Relaxed surfaces of AgHg2InSe4 (Cm)

Miller indices refer to the conventional cell with roughly a = 15.8 Å, b = 4.3 Å, c = 7.4 Å, beta = 116.7°. A slab's termination, or an adsorbate's site, needn't be the most stable one. Unless it was free, the lattice is the bulk crystal's, which may come from another functional.

A (20-1) slab (4 Ag, 8 Hg, 4 In and 16 Se atoms), relaxed in r2SCAN with the first 12 atoms held:
32
Lattice="8.3868 0 0 -2.2271 8.3518 0 0 0 27.5505" pbc="T T F"
Se 0.718 0.191 11.731
Se -0.396 4.367 11.731
Se 3.654 3.211 12.121
Se 2.54 7.387 12.121
Hg 4.17 1.112 13.775
Hg 3.056 5.288 13.775
Ag 0.019 0.005 14.353
Ag -1.095 4.181 14.353
Se 6.535 1.743 14.871
Se 5.422 5.919 14.871
Se 2.298 0.613 15.526
Se 1.185 4.789 15.526
Ag 1.686 4.86 8.232
Se 1.593 2.39 8.258
Hg -1.588 6.399 8.253
Ag 3.997 1.808 8.444
Se 0.768 7.183 8.359
Se 6.457 1.718 8.673
Se 4.532 5.658 8.842
Hg 4.377 8.025 10.224
Hg 5.674 3.608 10.322
In 1.431 2.592 10.807
In 0.311 6.815 10.967
Hg 2.313 2.873 16.922
Hg 1.263 7.026 16.914
In 6.239 1.723 17.424
In 5.165 5.784 17.425
Se 4.434 3.414 18.396
Se 3.415 7.619 18.352
Se 0.018 2.533 18.725
Se -0.935 6.164 18.715
Hg 0.717 0.188 18.86

A (20-1) slab (2 Ag, 4 Hg, 2 In and 8 Se atoms), relaxed in r2SCAN with the first 6 atoms held:
16
Lattice="4.3218 0 0 2.1609 8.1036 0 0 0 26.9728" pbc="T T F"
Se 2.161 5.214 11.154
Se 2.161 0.725 11.543
Hg 4.322 0.683 13.198
Ag 2.161 4.49 13.775
Se 4.322 3.131 14.294
Se 2.161 6.85 14.948
Se 4.322 6.803 7.776
Ag 4.322 0.073 7.959
Se 4.322 2.602 8.146
Hg 2.161 2.965 9.532
In 4.322 6.53 10.308
Hg 4.322 7.559 16.25
In 4.322 2.853 16.811
Se 2.161 1.614 17.821
Se 4.322 5.18 18.085
Hg 2.161 4.408 19.505

A (11-1) slab (3 Ag, 6 Hg, 3 In and 12 Se atoms), relaxed in r2SCAN with the first 8 atoms held:
24
Lattice="8.2398 0 0 -3.8305 7.4609 0 0 0 23.3095" pbc="T T F"
Hg -1.9 4.089 10.946
Se 2.043 1.471 11.034
Se 3.985 5.356 11.038
Hg 0.416 7.404 11.115
In 0.129 0.241 12.215
Se 6.11 1.572 12.247
Se 0.07 5.123 12.337
Ag 2.286 3.698 12.364
Se -3.191 7.056 7.071
Se 2.737 3.54 7.257
Hg 5.02 2.797 7.882
Hg -1.067 5.934 7.934
Ag 1.326 1.649 8.517
In 3.267 5.798 8.476
Se 1.122 7.323 8.466
Se -0.87 3.358 8.573
Se -2.971 7.235 14.69
Se 3.366 3.583 14.807
Hg -0.338 5.861 14.833
Hg 5.58 1.788 14.939
In 1.204 2.328 15.137
Ag 2.939 6.071 15.452
Se -0.869 3.444 16.046
Se 0.958 7.333 16.462

A (010) slab (5 Ag, 10 Hg, 5 In and 20 Se atoms), relaxed in r2SCAN:
40
Lattice="7.5119 0 0 0.3254 14.1863 0 0 0 23.0437" pbc="T T F"
Se 0.361 11.297 6.836
Se 4.805 8.1 6.908
Se 7.343 4.488 7.123
Se 4.809 0.659 7.166
Hg 5.567 10.548 7.642
Ag 7.398 13.684 7.685
Hg 5.212 3.081 7.792
In 6.775 6.859 7.857
Ag 3.852 7.215 9.177
Hg 1.143 10.855 9.231
In 3.577 0.015 9.343
Se 1.127 0.861 9.272
Hg 1.213 3.509 9.257
Se 3.644 4.561 9.296
Se 1.102 7.885 9.386
Se 3.858 11.533 9.401
Ag 7.471 0.184 11.522
Se 4.853 0.852 11.522
Hg 4.643 3.596 11.522
Se 7.351 4.371 11.522
In 7.379 6.993 11.522
Se 4.921 7.914 11.522
Hg 5.323 10.523 11.522
Se 7.697 11.653 11.522
Se 3.858 11.533 13.643
In 3.577 0.015 13.7
Se 3.644 4.561 13.748
Se 1.102 7.885 13.657
Se 1.127 0.861 13.772
Hg 1.213 3.509 13.786
Hg 1.143 10.855 13.813
Ag 3.852 7.215 13.866
In 6.775 6.859 15.186
Hg 5.212 3.081 15.251
Hg 5.567 10.548 15.401
Ag 7.398 13.684 15.358
Se 4.809 0.659 15.877
Se 7.343 4.488 15.92
Se 4.805 8.1 16.136
Se 0.361 11.297 16.207

A (31-3) slab (5 Ag, 10 Hg, 5 In and 20 Se atoms), relaxed in r2SCAN with the first 8 atoms held:
40
Lattice="10.2591 0 0 0.5648 10.3622 0 0 0 23.3588" pbc="T T F"
Hg 6.102 1.032 11.532
In 5.565 5.23 11.569
Se 3.751 7.122 11.624
Se 4.211 2.918 11.692
Se 9.834 7.879 11.685
Se 8.594 1.814 11.78
Hg 1.344 5.868 11.826
Ag 0.68 10.234 11.826
Se 4.154 7.292 6.992
Se 3.911 2.664 7.222
Se 9.627 8.154 7.249
Hg 1.723 7.383 7.279
Se 8.577 2.113 7.382
Hg 6.08 1.504 7.834
Ag 4.857 4.957 7.848
In 9.743 0.048 8.239
Se 1.042 4.666 9.418
Se 6.977 5.367 9.43
Hg 4.444 8.339 9.364
In 2.672 2.646 9.505
Se 6.639 9.758 9.462
Se 1.65 0.174 9.609
Ag 8.328 7.648 9.557
Hg 8.912 3.539 9.785
Hg 8.924 3.702 13.629
In 8.082 7.725 13.556
Se 1.915 0.21 13.756
Se 6.52 9.784 13.782
Se 6.855 5.403 13.862
Se 1.132 4.495 14.023
Hg 4.243 8.483 14.124
Ag 3.089 2.637 14.157
In 10.506 10.317 14.874
Hg 1.383 6.727 15.484
Se 9.469 8.134 15.811
Hg 6.523 1.87 16.027
Se 9.004 2.062 15.977
Ag 4.256 4.667 15.966
Se 3.774 7.107 16.262
Se 4.159 2.226 16.491
